Relaxed structures: Cc Cu2SiSe3(010) on F-43m ZnSe(110)

1 cell of Cu2SiSe3(010) on 2 of ZnSe(110), with [001] along [1-1-2]; the film is strained by +4.5% and +2.6% in the plane and −2.6% along its normal. The learned potential PET-MAD placed the film on the substrate, for up to three pairs of terminations. DFT then relaxed up to 6 Å on each side of the interface, with the rest of the substrate held and the rest of the film rigid, and the same atoms of each slab alone.

The interface (16 Cu, 44 Se, 8 Si and 20 Zn atoms), relaxed in r2SCAN+rVV10:
88
Lattice="3.9914 5.6447 0 -3.9914 5.6447 0 0 0 56" pbc="T T F"
Se -0.003 4.356 7.469
Se -0.003 10.001 7.469
Zn -2 3.236 8.102
Zn 1.991 3.236 8.102
Zn 0.001 5.633 9.538
Zn 0.001 11.277 9.538
Se -1.996 7.052 9.639
Se 1.995 7.052 9.639
Zn -1.994 2.833 11.638
Zn 1.997 2.833 11.638
Se 0 4.252 11.594
Se 0 9.897 11.594
Zn 0 0 13.608
Zn 0 5.645 13.608
Se -1.996 7.056 13.608
Se 1.996 7.056 13.608
Zn -1.996 2.822 15.603
Zn 1.996 2.822 15.603
Se 0 4.234 15.603
Se 0 9.878 15.603
Zn 0 0 17.599
Zn 0 5.645 17.599
Se -1.996 7.056 17.599
Se 1.996 7.056 17.599
Zn -1.996 2.822 19.595
Zn 1.996 2.822 19.595
Se 0 4.234 19.595
Se 0 9.878 19.595
Zn -3.988 5.647 21.586
Zn -0.003 5.65 21.58
Se -1.996 7.053 21.574
Se 1.996 7.061 21.604
Zn -1.996 2.861 23.577
Se 0.018 4.236 23.563
Zn -1.996 8.432 23.588
Se -0.018 9.883 23.578
Zn -3.87 5.613 25.597
Zn -0.126 5.61 25.577
Se 1.992 7.04 25.612
Se -1.996 7.106 25.594
Si -1.99 2.818 27.52
Se -0.072 4.133 27.521
Cu 1.99 2.817 27.57
Se 0.074 9.78 27.551
Se 1.993 7.03 29.286
Cu 0.023 0.046 29.433
Cu 0.011 5.668 29.406
Se -1.972 7.04 29.486
Cu -1.907 2.76 31.253
Si 1.868 2.771 31.289
Se 0.065 4.167 31.294
Se -0.055 9.759 31.315
Cu 0.101 5.6 33.21
Si 3.872 5.584 33.196
Se -2.05 6.939 33.156
Se 2.085 6.997 33.204
Cu -1.969 8.481 35.045
Se 0.014 9.861 35.008
Cu -1.973 2.836 35.123
Se 0.014 4.216 35.161
Cu -3.896 5.602 36.959
Si -0.124 5.586 36.972
Se 1.942 6.937 37.01
Se -1.912 6.999 36.963
Se -0.055 4.116 38.845
Cu -1.894 8.422 38.899
Si 1.877 8.407 38.886
Se 0.089 9.82 38.893
Cu 0.027 5.659 40.735
Se 2.009 7.039 40.697
Cu -3.969 5.658 40.812
Se -1.982 7.039 40.851
Cu -1.9 2.779 42.648
Si 1.872 2.763 42.661
Se 0.084 4.176 42.652
Se -0.054 9.759 42.7
Se -2.058 6.929 44.524
Se 2.079 6.973 44.546
Si 3.876 5.566 44.585
Cu 0.113 5.564 44.675
Se 0.023 9.838 46.372
Cu 1.987 8.349 46.542
Cu -1.976 8.447 46.455
Se -0.024 4.128 46.597
Cu -0.057 0.51 47.711
Si -0.006 6.045 47.751
Se -1.895 7.024 48.422
Se 1.853 6.995 48.542

The strained slab of Cc Cu2SiSe3(010) alone (16 Cu, 24 Se and 8 Si atoms), relaxed in r2SCAN+rVV10:
48
Lattice="3.9914 5.6447 0 -3.9914 5.6447 0 0 0 34.56" pbc="T T F"
Se -0.134 4.166 6.678
Se 0.103 9.852 6.79
Si -1.997 3.24 7.515
Cu 1.96 3.323 7.467
Se 1.96 6.924 8.607
Cu -0.041 5.534 8.656
Cu -3.966 5.638 8.739
Se -1.98 7.021 8.834
Cu -1.888 2.725 10.512
Si 1.864 2.743 10.633
Se 0.066 4.152 10.657
Se -0.073 9.747 10.682
Si 3.866 5.582 12.548
Se -2.057 6.936 12.507
Cu 0.095 5.597 12.562
Se 2.078 6.995 12.556
Cu -1.976 8.479 14.397
Se 0.007 9.859 14.359
Cu -1.98 2.833 14.474
Se 0.007 4.214 14.513
Cu -3.902 5.599 16.31
Si -0.131 5.583 16.323
Se -1.918 6.996 16.314
Se 1.935 6.934 16.362
Se -0.061 4.114 18.196
Si 1.87 8.404 18.237
Se 0.083 9.817 18.245
Cu -1.901 8.42 18.251
Se 2.003 7.036 20.049
Cu 0.02 5.657 20.086
Cu -3.976 5.656 20.164
Se -1.989 7.036 20.202
Cu -1.907 2.777 22
Si 1.865 2.761 22.013
Se 0.077 4.174 22.004
Se -0.061 9.757 22.051
Si 3.87 5.564 23.936
Se -2.064 6.927 23.876
Se 2.072 6.97 23.897
Cu 0.106 5.561 24.027
Se 0.016 9.835 25.724
Cu -1.982 8.444 25.807
Se -0.03 4.126 25.949
Cu 1.98 8.346 25.893
Cu -0.064 0.508 27.062
Si -0.012 6.043 27.103
Se -1.902 7.021 27.773
Se 1.846 6.993 27.894
